Relaxed surfaces of Co (P63/mmc)

Miller indices refer to the conventional cell with roughly a = 2.5 Å, c = 4.1 Å. A slab's termination, or an adsorbate's site, needn't be the most stable one. Unless it was free, the lattice is the bulk crystal's, which may come from another functional.

A (0001) slab with H added as an adsorbate (Co16H, net moment 28.2 μB), relaxed in RPBE with the first 8 atoms held:
17
Lattice="5.0341 0 0 -2.517 4.3596 0 0 0 20.1283" pbc="T T F"
Co 1.259 0.727 5.805
Co 3.776 0.727 5.805
Co 0 2.906 5.805
Co 2.517 2.906 5.805
Co 0 1.453 7.765
Co 2.517 1.453 7.765
Co -1.259 3.633 7.765
Co 1.259 3.633 7.765
Co 1.259 0.727 9.88
Co 3.776 0.725 9.867
Co 0.001 2.907 9.867
Co 2.516 2.907 9.867
Co 1.259 3.633 11.825
Co 0.009 1.448 11.854
Co 2.508 1.448 11.854
Co -1.259 3.644 11.854
H -1.259 2.18 12.807

A (0001) slab with H added as an adsorbate (Co16H, net moment 28.3 μB), relaxed in RPBE with the first 8 atoms held:
17
Lattice="5.0341 0 0 -2.517 4.3596 0 0 0 20.1283" pbc="T T F"
Co 1.259 0.727 5.805
Co 3.776 0.727 5.805
Co 0 2.906 5.805
Co 2.517 2.906 5.805
Co 0 1.453 7.765
Co 2.517 1.453 7.765
Co -1.259 3.633 7.765
Co 1.259 3.633 7.765
Co 1.259 0.727 9.863
Co 3.776 0.728 9.874
Co -0.001 2.906 9.874
Co 2.518 2.906 9.874
Co 1.259 3.633 11.831
Co -0.01 1.459 11.856
Co 2.527 1.459 11.856
Co -1.259 3.622 11.856
H 1.259 0.727 12.825

A (0001) slab with N added as an adsorbate (Co16N, net moment 25.7 μB), relaxed in RPBE with the first 8 atoms held:
17
Lattice="5.0341 0 0 -2.517 4.3596 0 0 0 20.1283" pbc="T T F"
Co 1.259 0.727 5.805
Co 3.776 0.727 5.805
Co 0 2.906 5.805
Co 2.517 2.906 5.805
Co 0 1.453 7.765
Co 2.517 1.453 7.765
Co -1.259 3.633 7.765
Co 1.259 3.633 7.765
Co 1.256 0.725 9.824
Co 3.773 0.725 9.863
Co -0.003 2.905 9.863
Co 2.515 2.905 9.863
Co 1.255 3.631 11.786
Co -0.034 1.468 11.871
Co 2.544 1.469 11.872
Co -1.262 3.596 11.871
N 1.255 0.725 12.842
